Relaxed structures from a DFT study of these cases:
- a 2-atom Ir cluster on TiN(111), with a full layer of O in the places of the next N
- a single Ir adatom on TiN(111), with a full layer of O in the places of the next N
- a 3-atom Ir cluster on TiN(111), with a full layer of O in the places of the next N
- a 4-atom Ir cluster on TiN(111), with a full layer of O in the places of the next N
- a 5-atom Ir cluster on TiN(111), with a full layer of O in the places of the next N
- a 6-atom Ir cluster on TiN(111), with a full layer of O in the places of the next N

They can include metastable forms and reference structures, such as a clean host or a free molecule. Learned potentials proposed many of the starting structures, and made any amorphous part.

A slab (Ir6N36O24Ti48, net moment 2.8 μB), relaxed in r2SCAN+rVV10 with the first 48 atoms held:
114
Lattice="10.3475 0 0 -5.1737 8.9612 0 0 0 27.7" pbc="T T F"
O 1.725 0 2
O 6.898 0 2
O -0.862 1.494 2
O 4.311 1.494 2
O 1.725 2.987 2
O 6.898 2.987 2
O -0.862 4.481 2
O 4.311 4.481 2
O -3.449 5.974 2
O 1.725 5.974 2
O -0.862 7.468 2
O 4.311 7.468 2
Ti 3.449 0 2.95
Ti 8.623 0 2.95
Ti 0.862 1.494 2.95
Ti 6.036 1.494 2.95
Ti -1.725 2.987 2.95
Ti 3.449 2.987 2.95
Ti 0.862 4.481 2.95
Ti 6.036 4.481 2.95
Ti -1.725 5.974 2.95
Ti 3.449 5.974 2.95
Ti -4.312 7.468 2.95
Ti 0.862 7.468 2.95
N 0 0 4.17
N 5.174 0 4.17
N 2.587 1.494 4.17
N 7.761 1.494 4.17
N 0 2.987 4.17
N 5.174 2.987 4.17
N -2.587 4.481 4.17
N 2.587 4.481 4.17
N 0 5.974 4.17
N 5.174 5.974 4.17
N -2.587 7.468 4.17
N 2.587 7.468 4.17
Ti 1.725 0 5.389
Ti 6.898 0 5.389
Ti -0.862 1.494 5.389
Ti 4.311 1.494 5.389
Ti 1.725 2.987 5.389
Ti 6.898 2.987 5.389
Ti -0.862 4.481 5.389
Ti 4.311 4.481 5.389
Ti -3.449 5.974 5.389
Ti 1.725 5.974 5.389
Ti -0.862 7.468 5.389
Ti 4.311 7.468 5.389
N 8.621 0.002 6.612
N 0.862 1.496 6.612
N 6.035 1.491 6.612
N -1.727 2.991 6.612
N 3.447 2.986 6.612
N 0.865 4.48 6.612
N 6.036 4.481 6.614
N -1.725 5.974 6.614
N 3.454 5.974 6.612
N -4.311 7.467 6.614
N 0.865 7.469 6.612
N -1.727 8.957 6.612
Ti 0 0 7.819
Ti 2.588 1.488 7.833
Ti 7.761 1.5 7.833
Ti -0.005 2.99 7.833
Ti 5.174 2.988 7.818
Ti -2.591 4.489 7.838
Ti 2.591 4.485 7.833
Ti 0 5.974 7.819
Ti 5.183 5.974 7.838
Ti -2.591 7.46 7.838
Ti 2.592 7.464 7.833
Ti -0.005 8.96 7.833
N 1.723 0.015 9.059
N 6.899 0 9.054
N -0.857 1.484 9.058
N 4.317 1.504 9.058
N 1.725 2.988 9.054
N 6.896 2.973 9.059
N -0.848 4.476 9.059
N 4.3 4.472 9.059
N -3.449 5.975 9.061
N 1.714 5.975 9.058
N -0.848 7.474 9.059
N 4.3 7.477 9.059
Ti 6.029 4.468 10.205
Ti -1.709 5.974 10.206
Ti -4.319 7.482 10.206
Ti 3.469 0.034 10.276
Ti 8.595 0.013 10.288
Ti 0.867 1.524 10.288
Ti 6.04 1.465 10.288
Ti -1.705 2.955 10.274
Ti 3.423 2.977 10.287
Ti 0.887 4.463 10.287
Ti 3.411 5.975 10.276
Ti 0.886 7.486 10.287
O 2.586 1.485 11.245
O 7.76 1.504 11.245
O -0.007 2.993 11.245
O 2.596 4.485 11.245
O 2.596 7.465 11.245
O -0.007 8.956 11.246
O -2.568 4.449 11.265
O 5.137 5.974 11.265
O -2.568 7.501 11.265
O -0.028 0.049 11.384
O 5.146 2.939 11.385
O 0.056 5.974 11.384
Ir 5.504 3.56 13.243
Ir -0.661 5.974 13.243
Ir -4.843 8.388 13.243
Ir -2.717 4.705 13.296
Ir 5.433 5.974 13.296
Ir -2.717 7.243 13.295

A slab (Ir6N36O24Ti48, net moment 5.8 μB), relaxed in r2SCAN+rVV10 with the first 48 atoms held:
114
Lattice="10.3475 0 0 -5.1737 8.9612 0 0 0 27.7" pbc="T T F"
O 1.725 0 2
O 6.898 0 2
O -0.862 1.494 2
O 4.311 1.494 2
O 1.725 2.987 2
O 6.898 2.987 2
O -0.862 4.481 2
O 4.311 4.481 2
O -3.449 5.974 2
O 1.725 5.974 2
O -0.862 7.468 2
O 4.311 7.468 2
Ti 3.449 0 2.95
Ti 8.623 0 2.95
Ti 0.862 1.494 2.95
Ti 6.036 1.494 2.95
Ti -1.725 2.987 2.95
Ti 3.449 2.987 2.95
Ti 0.862 4.481 2.95
Ti 6.036 4.481 2.95
Ti -1.725 5.974 2.95
Ti 3.449 5.974 2.95
Ti -4.312 7.468 2.95
Ti 0.862 7.468 2.95
N 0 0 4.17
N 5.174 0 4.17
N 2.587 1.494 4.17
N 7.761 1.494 4.17
N 0 2.987 4.17
N 5.174 2.987 4.17
N -2.587 4.481 4.17
N 2.587 4.481 4.17
N 0 5.974 4.17
N 5.174 5.974 4.17
N -2.587 7.468 4.17
N 2.587 7.468 4.17
Ti 1.725 0 5.389
Ti 6.898 0 5.389
Ti -0.862 1.494 5.389
Ti 4.311 1.494 5.389
Ti 1.725 2.987 5.389
Ti 6.898 2.987 5.389
Ti -0.862 4.481 5.389
Ti 4.311 4.481 5.389
Ti -3.449 5.974 5.389
Ti 1.725 5.974 5.389
Ti -0.862 7.468 5.389
Ti 4.311 7.468 5.389
N 8.623 0.005 6.606
N 0.868 1.497 6.609
N 6.029 1.493 6.614
N -1.723 2.992 6.612
N 3.45 2.983 6.612
N 0.869 4.485 6.609
N 6.034 4.477 6.611
N -1.724 5.974 6.612
N 3.453 5.978 6.611
N -4.311 7.466 6.61
N 0.862 7.473 6.61
N -1.728 8.956 6.611
Ti 0.001 0.007 7.815
Ti 5.16 0.001 7.839
Ti 2.597 1.487 7.84
Ti 7.754 1.5 7.808
Ti 0.007 2.995 7.807
Ti 5.172 2.993 7.839
Ti 2.603 4.482 7.824
Ti 7.75 4.489 7.834
Ti 0.003 5.979 7.824
Ti 5.188 5.968 7.837
Ti -2.592 7.459 7.837
Ti 2.589 7.477 7.814
N -0.854 1.482 9.048
N 4.3 7.479 9.041
N 1.732 0.015 9.06
N 4.316 1.498 9.075
N 1.721 2.988 9.064
N 6.897 2.98 9.061
N -0.851 4.474 9.051
N 4.308 4.478 9.065
N -3.447 5.971 9.067
N 1.705 5.975 9.053
N -0.858 7.474 9.069
N 1.727 8.955 9.061
Ti 6.027 4.481 10.235
Ti -1.708 5.986 10.235
Ti 3.401 5.964 10.234
Ti -4.313 7.502 10.208
Ti 3.461 0.014 10.298
Ti 0.878 1.481 10.321
Ti 6.037 1.468 10.28
Ti 8.642 2.938 10.252
Ti 3.439 2.982 10.279
Ti 0.865 4.47 10.324
Ti 0.85 7.46 10.324
Ti 3.443 8.947 10.32
O 10.333 0.011 11.238
O 7.772 1.489 11.235
O 0.006 2.985 11.236
O -2.524 4.415 11.238
O 2.586 4.489 11.243
O 0.007 5.962 11.246
O 2.586 7.478 11.239
O 2.579 1.493 11.255
O 5.108 6.063 11.27
O 0.004 8.948 11.255
O 5.186 2.962 11.378
O -2.606 7.481 11.361
Ir 5.561 3.762 13.258
Ir -2.485 4.364 13.324
Ir 5.093 6.234 13.303
Ir -2.898 6.728 13.321
Ir 5.286 5.041 15.33
Ir -2.746 5.516 15.433

A slab (Ir6N36O24Ti48, net moment 2.3 μB), relaxed in RPBE with the first 48 atoms held:
114
Lattice="10.3475 0 0 -5.1737 8.9612 0 0 0 27.7" pbc="T T F"
O 1.725 0 2
O 6.898 0 2
O -0.862 1.494 2
O 4.311 1.494 2
O 1.725 2.987 2
O 6.898 2.987 2
O -0.862 4.481 2
O 4.311 4.481 2
O -3.449 5.974 2
O 1.725 5.974 2
O -0.862 7.468 2
O 4.311 7.468 2
Ti 3.449 0 2.95
Ti 8.623 0 2.95
Ti 0.862 1.494 2.95
Ti 6.036 1.494 2.95
Ti -1.725 2.987 2.95
Ti 3.449 2.987 2.95
Ti 0.862 4.481 2.95
Ti 6.036 4.481 2.95
Ti -1.725 5.974 2.95
Ti 3.449 5.974 2.95
Ti -4.312 7.468 2.95
Ti 0.862 7.468 2.95
N 0 0 4.17
N 5.174 0 4.17
N 2.587 1.494 4.17
N 7.761 1.494 4.17
N 0 2.987 4.17
N 5.174 2.987 4.17
N -2.587 4.481 4.17
N 2.587 4.481 4.17
N 0 5.974 4.17
N 5.174 5.974 4.17
N -2.587 7.468 4.17
N 2.587 7.468 4.17
Ti 1.725 0 5.389
Ti 6.898 0 5.389
Ti -0.862 1.494 5.389
Ti 4.311 1.494 5.389
Ti 1.725 2.987 5.389
Ti 6.898 2.987 5.389
Ti -0.862 4.481 5.389
Ti 4.311 4.481 5.389
Ti -3.449 5.974 5.389
Ti 1.725 5.974 5.389
Ti -0.862 7.468 5.389
Ti 4.311 7.468 5.389
N 8.621 0.002 6.646
N 0.862 1.496 6.646
N 6.036 1.492 6.646
N -1.727 2.992 6.644
N 3.447 2.986 6.646
N 0.864 4.48 6.646
N 6.036 4.481 6.648
N -1.725 5.974 6.648
N 3.454 5.974 6.644
N -4.311 7.467 6.648
N 0.864 7.469 6.646
N -1.727 8.957 6.644
Ti 0.001 -0.001 7.874
Ti 5.167 -0.001 7.887
Ti 2.59 1.487 7.887
Ti 7.763 1.5 7.887
Ti -0.007 2.988 7.887
Ti 5.175 2.988 7.874
Ti -2.59 4.487 7.893
Ti 2.591 4.487 7.888
Ti -0.001 5.974 7.874
Ti 5.181 5.974 7.893
Ti -2.59 7.462 7.893
Ti 2.592 7.462 7.887
N 1.722 0.014 9.133
N 6.898 0 9.131
N -0.858 1.486 9.131
N 4.316 1.501 9.131
N 1.725 2.987 9.131
N 6.896 2.974 9.133
N -0.849 4.476 9.133
N 4.301 4.472 9.133
N -3.449 5.974 9.134
N 1.716 5.974 9.131
N -0.85 7.473 9.133
N 4.301 7.476 9.133
Ti 6.031 4.472 10.299
Ti -1.714 5.974 10.299
Ti -4.317 7.477 10.299
Ti 3.467 0.031 10.363
Ti 8.604 0.01 10.384
Ti 0.864 1.515 10.384
Ti 6.037 1.473 10.384
Ti -1.707 2.957 10.362
Ti 3.431 2.978 10.383
Ti 0.88 4.469 10.384
Ti 3.414 5.974 10.364
Ti 0.88 7.479 10.383
O 2.588 1.488 11.365
O 7.762 1.499 11.365
O -0.005 2.989 11.365
O -2.57 4.452 11.41
O 2.591 4.484 11.365
O 5.14 5.974 11.409
O -2.57 7.497 11.41
O 2.591 7.464 11.365
O -0.005 8.96 11.365
O -0.02 0.035 11.546
O 5.153 2.952 11.546
O 0.041 5.974 11.546
Ir 5.494 3.542 13.458
Ir -2.706 4.687 13.491
Ir -0.641 5.974 13.458
Ir 5.411 5.974 13.491
Ir -2.706 7.262 13.491
Ir -4.853 8.406 13.458

A slab (Ir6N36O24Ti48), relaxed in PBEsol with the first 48 atoms held:
114
Lattice="10.3475 0 0 -5.1737 8.9612 0 0 0 27.7" pbc="T T F"
O 1.725 0 2
O 6.898 0 2
O -0.862 1.494 2
O 4.311 1.494 2
O 1.725 2.987 2
O 6.898 2.987 2
O -0.862 4.481 2
O 4.311 4.481 2
O -3.449 5.974 2
O 1.725 5.974 2
O -0.862 7.468 2
O 4.311 7.468 2
Ti 3.449 0 2.95
Ti 8.623 0 2.95
Ti 0.862 1.494 2.95
Ti 6.036 1.494 2.95
Ti -1.725 2.987 2.95
Ti 3.449 2.987 2.95
Ti 0.862 4.481 2.95
Ti 6.036 4.481 2.95
Ti -1.725 5.974 2.95
Ti 3.449 5.974 2.95
Ti -4.312 7.468 2.95
Ti 0.862 7.468 2.95
N 0 0 4.17
N 5.174 0 4.17
N 2.587 1.494 4.17
N 7.761 1.494 4.17
N 0 2.987 4.17
N 5.174 2.987 4.17
N -2.587 4.481 4.17
N 2.587 4.481 4.17
N 0 5.974 4.17
N 5.174 5.974 4.17
N -2.587 7.468 4.17
N 2.587 7.468 4.17
Ti 1.725 0 5.389
Ti 6.898 0 5.389
Ti -0.862 1.494 5.389
Ti 4.311 1.494 5.389
Ti 1.725 2.987 5.389
Ti 6.898 2.987 5.389
Ti -0.862 4.481 5.389
Ti 4.311 4.481 5.389
Ti -3.449 5.974 5.389
Ti 1.725 5.974 5.389
Ti -0.862 7.468 5.389
Ti 4.311 7.468 5.389
N 8.621 0.003 6.599
N 0.861 1.496 6.599
N 6.035 1.491 6.599
N -1.728 2.994 6.599
N 3.448 2.985 6.599
N 0.865 4.481 6.599
N 6.037 4.482 6.604
N -1.726 5.974 6.604
N 3.456 5.974 6.599
N -4.311 7.467 6.604
N 0.865 7.468 6.599
N -1.728 8.955 6.599
Ti 2.589 1.485 7.807
Ti 7.763 1.502 7.808
Ti -0.008 2.989 7.808
Ti 5.174 2.988 7.804
Ti -2.591 4.487 7.824
Ti 2.593 4.487 7.808
Ti -0.001 5.974 7.804
Ti 5.182 5.974 7.824
Ti -2.591 7.461 7.824
Ti 2.593 7.461 7.807
Ti -5.173 8.96 7.804
Ti -0.008 8.96 7.807
N 1.722 0.016 9.027
N 6.898 0 9.02
N -0.856 1.483 9.021
N 4.318 1.505 9.021
N 1.725 2.987 9.02
N 6.896 2.971 9.027
N -0.847 4.475 9.027
N 4.299 4.471 9.027
N -3.449 5.974 9.041
N 1.712 5.974 9.021
N -0.847 7.474 9.027
N 4.299 7.478 9.027
Ti 3.475 0.044 10.218
Ti 8.599 0.01 10.246
Ti 0.866 1.519 10.246
Ti 6.04 1.468 10.246
Ti -1.699 2.943 10.218
Ti 3.425 2.978 10.245
Ti 0.882 4.465 10.246
Ti 6.025 4.462 10.168
Ti -1.702 5.974 10.168
Ti 3.398 5.974 10.218
Ti -4.323 7.487 10.168
Ti 0.882 7.484 10.245
O 2.584 1.489 11.196
O 7.757 1.498 11.196
O -0.003 2.993 11.196
O -2.562 4.437 11.226
O 2.593 4.48 11.196
O 5.124 5.974 11.226
O -2.562 7.511 11.226
O 2.593 7.468 11.196
O -0.003 8.956 11.196
O -0.04 0.069 11.368
O 5.134 2.919 11.368
O 0.079 5.974 11.368
Ir 5.539 3.621 13.191
Ir -2.685 4.651 13.2
Ir -0.732 5.974 13.191
Ir 5.37 5.974 13.2
Ir -2.685 7.298 13.2
Ir -4.808 8.328 13.191

A slab (Ir6N36O24Ti48, net moment 4.8 μB), relaxed in RPBE with the first 48 atoms held:
114
Lattice="10.3475 0 0 -5.1737 8.9612 0 0 0 27.7" pbc="T T F"
O 1.725 0 2
O 6.898 0 2
O -0.862 1.494 2
O 4.311 1.494 2
O 1.725 2.987 2
O 6.898 2.987 2
O -0.862 4.481 2
O 4.311 4.481 2
O -3.449 5.974 2
O 1.725 5.974 2
O -0.862 7.468 2
O 4.311 7.468 2
Ti 3.449 0 2.95
Ti 8.623 0 2.95
Ti 0.862 1.494 2.95
Ti 6.036 1.494 2.95
Ti -1.725 2.987 2.95
Ti 3.449 2.987 2.95
Ti 0.862 4.481 2.95
Ti 6.036 4.481 2.95
Ti -1.725 5.974 2.95
Ti 3.449 5.974 2.95
Ti -4.312 7.468 2.95
Ti 0.862 7.468 2.95
N 0 0 4.17
N 5.174 0 4.17
N 2.587 1.494 4.17
N 7.761 1.494 4.17
N 0 2.987 4.17
N 5.174 2.987 4.17
N -2.587 4.481 4.17
N 2.587 4.481 4.17
N 0 5.974 4.17
N 5.174 5.974 4.17
N -2.587 7.468 4.17
N 2.587 7.468 4.17
Ti 1.725 0 5.389
Ti 6.898 0 5.389
Ti -0.862 1.494 5.389
Ti 4.311 1.494 5.389
Ti 1.725 2.987 5.389
Ti 6.898 2.987 5.389
Ti -0.862 4.481 5.389
Ti 4.311 4.481 5.389
Ti -3.449 5.974 5.389
Ti 1.725 5.974 5.389
Ti -0.862 7.468 5.389
Ti 4.311 7.468 5.389
N 8.623 0.006 6.639
N 0.868 1.497 6.641
N 6.028 1.493 6.647
N -1.723 2.993 6.644
N 3.451 2.982 6.645
N 0.868 4.485 6.64
N 6.034 4.477 6.644
N -1.726 5.974 6.644
N 3.454 5.977 6.642
N -4.31 7.465 6.642
N 0.861 7.472 6.642
N -1.729 8.955 6.644
Ti 0.002 0.007 7.868
Ti 5.158 0.003 7.895
Ti 2.598 1.485 7.896
Ti 7.753 1.502 7.863
Ti 0.006 2.995 7.862
Ti 5.173 2.994 7.892
Ti 2.602 4.482 7.874
Ti 7.749 4.49 7.889
Ti 0 5.978 7.878
Ti 5.187 5.969 7.89
Ti -2.593 7.459 7.891
Ti 2.587 7.476 7.863
N 1.729 0.011 9.139
N -0.855 1.484 9.119
N 1.725 2.987 9.137
N 6.896 2.981 9.136
N -0.852 4.475 9.123
N 4.31 4.478 9.14
N 1.71 5.977 9.123
N 6.898 5.972 9.142
N -0.86 7.474 9.143
N 4.301 7.48 9.114
N 1.724 8.959 9.133
N 4.315 1.496 9.152
Ti 8.64 2.945 10.338
Ti 6.031 4.48 10.33
Ti -1.71 5.982 10.325
Ti 3.41 5.967 10.327
Ti -4.318 7.494 10.31
Ti 3.455 0.008 10.399
Ti 0.879 1.483 10.413
Ti 6.034 1.475 10.378
Ti 3.445 2.982 10.377
Ti 0.866 4.471 10.41
Ti 0.848 7.463 10.414
Ti 3.443 8.951 10.408
O 10.331 0.016 11.357
O 2.579 1.495 11.381
O 7.773 1.486 11.354
O 0.012 2.986 11.357
O -2.518 4.419 11.396
O 2.582 4.491 11.361
O 0.011 5.963 11.365
O 5.096 6.062 11.408
O 2.58 7.482 11.356
O 0.004 8.949 11.381
O 5.189 2.983 11.535
O -2.608 7.463 11.518
Ir 5.602 3.691 13.518
Ir -2.428 4.298 13.517
Ir 5.109 6.112 13.514
Ir -2.918 6.721 13.521
Ir 5.354 4.926 15.636
Ir -2.669 5.471 15.637

A slab (Ir6N36O24Ti48, net moment 1.9 μB), relaxed in PBEsol with the first 48 atoms held:
114
Lattice="10.3475 0 0 -5.1737 8.9612 0 0 0 27.7" pbc="T T F"
O 1.725 0 2
O 6.898 0 2
O -0.862 1.494 2
O 4.311 1.494 2
O 1.725 2.987 2
O 6.898 2.987 2
O -0.862 4.481 2
O 4.311 4.481 2
O -3.449 5.974 2
O 1.725 5.974 2
O -0.862 7.468 2
O 4.311 7.468 2
Ti 3.449 0 2.95
Ti 8.623 0 2.95
Ti 0.862 1.494 2.95
Ti 6.036 1.494 2.95
Ti -1.725 2.987 2.95
Ti 3.449 2.987 2.95
Ti 0.862 4.481 2.95
Ti 6.036 4.481 2.95
Ti -1.725 5.974 2.95
Ti 3.449 5.974 2.95
Ti -4.312 7.468 2.95
Ti 0.862 7.468 2.95
N 0 0 4.17
N 5.174 0 4.17
N 2.587 1.494 4.17
N 7.761 1.494 4.17
N 0 2.987 4.17
N 5.174 2.987 4.17
N -2.587 4.481 4.17
N 2.587 4.481 4.17
N 0 5.974 4.17
N 5.174 5.974 4.17
N -2.587 7.468 4.17
N 2.587 7.468 4.17
Ti 1.725 0 5.389
Ti 6.898 0 5.389
Ti -0.862 1.494 5.389
Ti 4.311 1.494 5.389
Ti 1.725 2.987 5.389
Ti 6.898 2.987 5.389
Ti -0.862 4.481 5.389
Ti 4.311 4.481 5.389
Ti -3.449 5.974 5.389
Ti 1.725 5.974 5.389
Ti -0.862 7.468 5.389
Ti 4.311 7.468 5.389
N 8.623 0.006 6.593
N 0.869 1.497 6.594
N 6.028 1.494 6.601
N -1.724 2.994 6.598
N 3.452 2.982 6.599
N 0.868 4.485 6.595
N 6.034 4.477 6.6
N -1.727 5.973 6.599
N 3.455 5.977 6.596
N -4.31 7.464 6.596
N 0.86 7.473 6.594
N -1.729 8.955 6.597
Ti 0.002 0.009 7.789
Ti 5.16 0.002 7.814
Ti 2.597 1.485 7.817
Ti 7.753 1.502 7.786
Ti 0.007 2.994 7.785
Ti 5.174 2.994 7.819
Ti 2.602 4.481 7.797
Ti 7.749 4.489 7.819
Ti 0.001 5.979 7.798
Ti 5.186 5.968 7.818
Ti -2.592 7.458 7.817
Ti 2.586 7.477 7.784
N 1.73 0.013 9.028
N -0.852 1.481 9.011
N 4.316 1.496 9.04
N 1.724 2.986 9.027
N 6.896 2.98 9.031
N -0.851 4.475 9.015
N 4.31 4.478 9.034
N 1.705 5.977 9.014
N 6.897 5.968 9.041
N -0.857 7.476 9.031
N 4.3 7.481 9.004
N 1.725 8.957 9.023
Ti 6.037 1.466 10.236
Ti 8.647 2.927 10.207
Ti 3.436 2.982 10.235
Ti 6.024 4.477 10.205
Ti -1.702 5.992 10.189
Ti 3.394 5.965 10.19
Ti -4.318 7.505 10.17
Ti 3.461 0.017 10.253
Ti 0.879 1.482 10.274
Ti 0.861 4.47 10.27
Ti 0.848 7.462 10.275
Ti 3.444 8.946 10.268
O 10.331 0.013 11.192
O 2.579 1.495 11.209
O 7.769 1.481 11.19
O 0.013 2.986 11.191
O -2.499 4.418 11.19
O 2.581 4.489 11.192
O 0.011 5.962 11.199
O 5.078 6.08 11.217
O 2.581 7.48 11.187
O 0.006 8.948 11.21
O -2.591 7.488 11.347
O 5.174 2.953 11.366
Ir 5.646 3.72 13.219
Ir -2.41 4.285 13.223
Ir 5.175 6.101 13.236
Ir -2.878 6.668 13.23
Ir 5.426 4.916 15.311
Ir -2.638 5.441 15.31
